Relaxed surfaces of GaNb4Se8 (F-43m)

Miller indices refer to the conventional cell with roughly a = 10.4 Å. A slab's termination, or an adsorbate's site, needn't be the most stable one. Unless it was free, the lattice is the bulk crystal's, which may come from another functional.

A (110) slab with H added as an adsorbate (3 Ga, 1 H, 12 Nb and 24 Se atoms), relaxed in RPBE with the first 23 atoms held:
40
Lattice="7.5273 0 0 0 10.6452 0 0 0 26.3823" pbc="T T F"
Se 0 4.232 6.094
Se 0 9.078 6.175
Nb 0 6.709 6.966
Se 1.988 1.489 8.124
Se 5.539 1.489 8.124
Ga 0 10.603 8.142
Se 2.136 6.576 8.247
Se 5.391 6.576 8.247
Nb 1.395 4.055 8.289
Nb 6.133 4.055 8.289
Nb 0 6.512 9.719
Se 3.764 9.213 9.84
Se 3.764 3.843 9.871
Se 0 9.228 10.245
Nb 3.764 1.061 10.268
Se 0 3.957 10.351
Se 1.869 1.446 11.941
Se 5.658 1.446 11.941
Ga 3.764 5.302 11.941
Se 1.752 6.779 11.941
Se 5.775 6.779 11.941
Nb 2.317 9.562 11.941
Nb 5.211 9.562 11.941
Nb 3.779 1.06 13.616
Se 0.09 3.992 13.592
Se 0.007 9.244 13.638
Se 3.809 3.838 14.042
Se 3.762 9.211 14.034
Nb 7.471 6.533 14.133
Ga 7.49 0.08 15.644
Se 2.084 6.508 15.577
Se 5.411 6.718 15.639
Nb 1.468 3.985 15.668
Nb 6.178 4.211 15.652
Se 2.054 1.39 15.806
Se 5.514 1.517 15.751
Nb 7.518 6.326 16.928
Se 7.411 9.006 17.684
Se 0.052 3.878 17.809
H 1.309 9.238 18.026

A (110) slab with H added as an adsorbate (3 Ga, 1 H, 12 Nb and 24 Se atoms), relaxed in RPBE with the first 23 atoms held:
40
Lattice="7.5273 0 0 0 10.6452 0 0 0 26.3823" pbc="T T F"
Se 0 4.232 6.094
Se 0 9.078 6.175
Nb 0 6.709 6.966
Se 1.988 1.489 8.124
Se 5.539 1.489 8.124
Ga 0 10.603 8.142
Se 2.136 6.576 8.247
Se 5.391 6.576 8.247
Nb 1.395 4.055 8.289
Nb 6.133 4.055 8.289
Nb 0 6.512 9.719
Se 3.764 9.213 9.84
Se 3.764 3.843 9.871
Se 0 9.228 10.245
Nb 3.764 1.061 10.268
Se 0 3.957 10.351
Se 1.869 1.446 11.941
Se 5.658 1.446 11.941
Ga 3.764 5.302 11.941
Se 1.752 6.779 11.941
Se 5.775 6.779 11.941
Nb 2.317 9.562 11.941
Nb 5.211 9.562 11.941
Nb 3.791 1.06 13.592
Se 7.479 3.85 13.555
Se 7.493 9.207 13.635
Se 3.696 3.874 14.031
Se 3.764 9.22 14.035
Nb 0.01 6.392 14.188
Nb 6.037 4.067 15.543
Se 1.758 1.517 15.61
Nb 1.347 4.379 15.58
Se 5.386 6.57 15.671
Se 2.075 6.868 15.681
Se 5.405 1.46 15.809
Ga 7.287 10.456 15.764
H 2.419 1.17 16.894
Nb 7.502 6.749 16.985
Se 7.418 4.284 17.75
Se 7.361 9.151 17.817

A (110) slab (3 Ga, 12 Nb and 24 Se atoms), relaxed in RPBE with the first 23 atoms held:
39
Lattice="7.5273 0 0 0 10.6452 0 0 0 26.3823" pbc="T T F"
Se 0 4.232 6.094
Se 0 9.078 6.175
Nb 0 6.709 6.966
Se 1.988 1.489 8.124
Se 5.539 1.489 8.124
Ga 0 10.603 8.142
Se 2.136 6.576 8.247
Se 5.391 6.576 8.247
Nb 1.395 4.055 8.289
Nb 6.133 4.055 8.289
Nb 0 6.512 9.719
Se 3.764 9.213 9.84
Se 3.764 3.843 9.871
Se 0 9.228 10.245
Nb 3.764 1.061 10.268
Se 0 3.957 10.351
Se 1.869 1.446 11.941
Se 5.658 1.446 11.941
Ga 3.764 5.302 11.941
Se 1.752 6.779 11.941
Se 5.775 6.779 11.941
Nb 2.317 9.562 11.941
Nb 5.211 9.562 11.941
Se -0.001 3.962 13.533
Nb 3.763 1.061 13.615
Se -0.001 9.23 13.638
Se 3.763 3.845 14.01
Se 3.764 9.212 14.041
Nb 0 6.519 14.165
Nb 1.393 4.053 15.595
Nb 6.132 4.053 15.595
Se 2.135 6.576 15.635
Se 5.392 6.576 15.634
Ga 7.526 10.604 15.741
Se 1.986 1.491 15.758
Se 5.538 1.491 15.759
Nb 0 6.71 16.916
Se 0.006 9.08 17.708
Se 7.525 4.23 17.788
